Relaxed structures: P4/nmm BiOCl(001) on P21/m ZrSe3(001)

4 cells of BiOCl(001) on 3 of ZrSe3(001), with [110] along [100]; the film is strained by +2.5% and −1.6% in the plane and −0.2% along its normal. The learned potential PET-MAD placed the film on the substrate, for up to three pairs of terminations. DFT then relaxed up to 6 Å on each side of the interface, with the rest of the substrate held and the rest of the film rigid, and the same atoms of each slab alone.

The interface (24 Bi, 24 Cl, 24 O, 54 Se and 18 Zr atoms), relaxed in r2SCAN+rVV10:
144
Lattice="0 5.4177 0 -11.283 0 0 0 0 61.44" pbc="T T F"
Se -10.35 2.155 6.605
Se -6.589 2.155 6.605
Se -2.828 2.155 6.605
Se -10.341 5.232 6.58
Se -6.58 5.232 6.58
Se -2.819 5.232 6.58
Zr -8.465 0.978 8.226
Zr -4.704 0.978 8.226
Zr -0.943 0.978 8.226
Se -8.462 3.69 9.213
Se -4.701 3.69 9.213
Se -0.94 3.69 9.213
Se -10.344 0.977 10.208
Se -6.583 0.977 10.208
Se -2.822 0.977 10.208
Zr -10.343 3.688 11.194
Zr -6.582 3.688 11.194
Zr -2.821 3.688 11.194
Se -8.462 2.49 12.799
Se -4.701 2.49 12.799
Se -0.94 2.49 12.799
Se -8.462 4.844 12.856
Se -4.701 4.844 12.856
Se -0.94 4.844 12.856
Se -10.343 1.056 16.035
Se -6.582 1.056 16.035
Se -2.821 1.056 16.035
Se -10.343 3.41 16.093
Se -6.582 3.41 16.093
Se -2.821 3.41 16.093
Zr -8.462 2.211 17.697
Zr -4.701 2.211 17.697
Zr -0.94 2.211 17.697
Se -8.462 4.924 18.669
Se -4.701 4.924 18.669
Se -0.94 4.924 18.669
Se -10.343 2.209 19.686
Se -6.582 2.209 19.686
Se -2.821 2.209 19.686
Zr -10.343 4.922 20.658
Zr -6.582 4.922 20.658
Zr -2.821 4.922 20.658
Se -8.462 0.66 22.32
Se -4.701 0.66 22.32
Se -0.94 0.66 22.32
Se -8.462 3.724 22.262
Se -4.701 3.724 22.262
Se -0.94 3.724 22.262
Se -10.343 2.29 25.499
Se -6.582 2.29 25.499
Se -2.821 2.29 25.499
Se -10.343 4.644 25.557
Se -6.582 4.644 25.557
Se -2.821 4.644 25.557
Zr -8.462 3.445 27.161
Zr -4.701 3.445 27.161
Zr -0.94 3.445 27.161
Se -8.462 0.73 28.13
Se -4.699 0.737 28.133
Se -0.941 0.751 28.133
Se -10.342 3.444 29.146
Se -6.58 3.442 29.146
Se -2.822 3.449 29.148
Zr -10.342 0.739 30.117
Zr -6.581 0.725 30.114
Zr -2.821 0.752 30.121
Se -0.948 4.895 31.62
Se -4.731 1.931 31.729
Se -8.448 1.97 31.653
Se -8.474 5.04 31.835
Se -4.671 4.997 31.772
Se -0.928 1.818 31.89
Cl -9.095 1.344 35.041
Cl -3.388 1.327 35.003
Cl -6.264 4.031 34.978
Cl -0.582 4.049 35.025
Bi -6.243 1.344 36.347
Bi -0.599 1.341 36.348
Bi -3.418 4.051 36.347
Bi -9.065 4.05 36.35
O -10.472 2.697 37.604
O -7.648 2.693 37.593
O -4.834 2.691 37.587
O -2.014 2.695 37.597
O -10.474 5.404 37.605
O -7.648 5.403 37.595
O -4.832 5.4 37.587
O -2.014 5.4 37.597
Bi -9.064 1.34 38.839
Bi -3.42 1.34 38.834
Bi -6.242 4.05 38.835
Bi -0.6 4.05 38.84
Cl -6.242 1.338 40.17
Cl -0.6 1.338 40.17
Cl -9.063 4.047 40.17
Cl -3.421 4.047 40.17
Cl -9.061 1.337 42.349
Cl -3.42 1.337 42.349
Cl -6.24 4.045 42.349
Cl -0.599 4.045 42.349
Bi -6.242 1.336 43.677
Bi -0.601 1.336 43.677
Bi -9.063 4.045 43.677
Bi -3.422 4.045 43.677
O -10.474 2.692 44.929
O -7.651 2.691 44.929
O -4.833 2.692 44.929
O -2.009 2.691 44.929
O -10.472 5.4 44.929
O -7.654 5.401 44.929
O -4.83 5.4 44.929
O -2.012 5.401 44.929
Bi -9.06 1.339 46.181
Bi -3.418 1.339 46.181
Bi -6.239 4.048 46.181
Bi -0.598 4.048 46.181
Cl -6.242 1.338 47.509
Cl -0.6 1.338 47.509
Cl -9.063 4.047 47.509
Cl -3.421 4.047 47.509
Cl -9.061 1.337 49.687
Cl -3.42 1.337 49.687
Cl -6.24 4.045 49.687
Cl -0.599 4.045 49.687
Bi -6.248 1.34 51.019
Bi -0.607 1.34 51.019
Bi -9.069 4.049 51.019
Bi -3.427 4.049 51.019
O -10.477 2.692 52.262
O -7.656 2.692 52.261
O -4.835 2.692 52.262
O -2.014 2.692 52.261
O -10.476 5.401 52.261
O -7.656 5.401 52.262
O -4.835 5.401 52.261
O -2.014 5.401 52.262
Bi -9.066 1.337 53.506
Bi -3.425 1.337 53.506
Bi -6.246 4.046 53.506
Bi -0.604 4.046 53.506
Cl -6.242 1.342 54.877
Cl -0.601 1.342 54.877
Cl -9.063 4.051 54.877
Cl -3.422 4.051 54.877

The strained slab of P4/nmm BiOCl(001) alone (24 Bi, 24 Cl and 24 O atoms), relaxed in r2SCAN+rVV10:
72
Lattice="0 5.4177 0 -11.283 0 0 0 0 33.6" pbc="T T F"
Cl -9.059 1.342 6.851
Cl -3.417 1.342 6.851
Cl -6.238 4.051 6.851
Cl -0.597 4.051 6.851
Bi -6.24 1.341 8.22
Bi -0.599 1.341 8.22
Bi -9.061 4.05 8.22
Bi -3.42 4.05 8.22
O -10.471 2.695 9.466
O -7.652 2.695 9.466
O -4.829 2.695 9.466
O -2.01 2.695 9.466
O -10.473 5.404 9.466
O -7.65 5.404 9.466
O -4.831 5.404 9.466
O -2.008 5.404 9.466
Bi -9.063 1.343 10.709
Bi -3.422 1.343 10.709
Bi -6.242 4.051 10.709
Bi -0.601 4.051 10.709
Cl -6.237 1.339 12.043
Cl -0.596 1.339 12.043
Cl -9.058 4.048 12.043
Cl -3.416 4.048 12.043
Cl -9.056 1.338 14.221
Cl -3.415 1.338 14.221
Cl -6.236 4.047 14.221
Cl -0.594 4.047 14.221
Bi -6.237 1.337 15.549
Bi -0.596 1.337 15.549
Bi -9.058 4.046 15.549
Bi -3.417 4.046 15.549
O -10.47 2.693 16.801
O -7.646 2.692 16.801
O -4.828 2.693 16.801
O -2.005 2.692 16.801
O -10.467 5.401 16.801
O -7.649 5.402 16.801
O -4.825 5.401 16.801
O -2.007 5.402 16.801
Bi -9.055 1.341 18.053
Bi -3.414 1.341 18.053
Bi -6.234 4.049 18.053
Bi -0.593 4.049 18.053
Cl -6.237 1.339 19.381
Cl -0.596 1.339 19.381
Cl -9.058 4.048 19.381
Cl -3.416 4.048 19.381
Cl -9.056 1.338 21.559
Cl -3.415 1.338 21.559
Cl -6.236 4.047 21.559
Cl -0.594 4.047 21.559
Bi -6.243 1.341 22.892
Bi -0.602 1.341 22.892
Bi -9.064 4.05 22.892
Bi -3.422 4.05 22.892
O -10.472 2.693 24.135
O -7.651 2.693 24.134
O -4.83 2.693 24.135
O -2.009 2.693 24.134
O -10.472 5.402 24.134
O -7.651 5.402 24.135
O -4.83 5.402 24.134
O -2.01 5.402 24.135
Bi -9.062 1.339 25.379
Bi -3.42 1.339 25.379
Bi -6.241 4.047 25.379
Bi -0.6 4.047 25.379
Cl -6.238 1.343 26.75
Cl -0.596 1.343 26.75
Cl -9.059 4.052 26.75
Cl -3.417 4.052 26.75
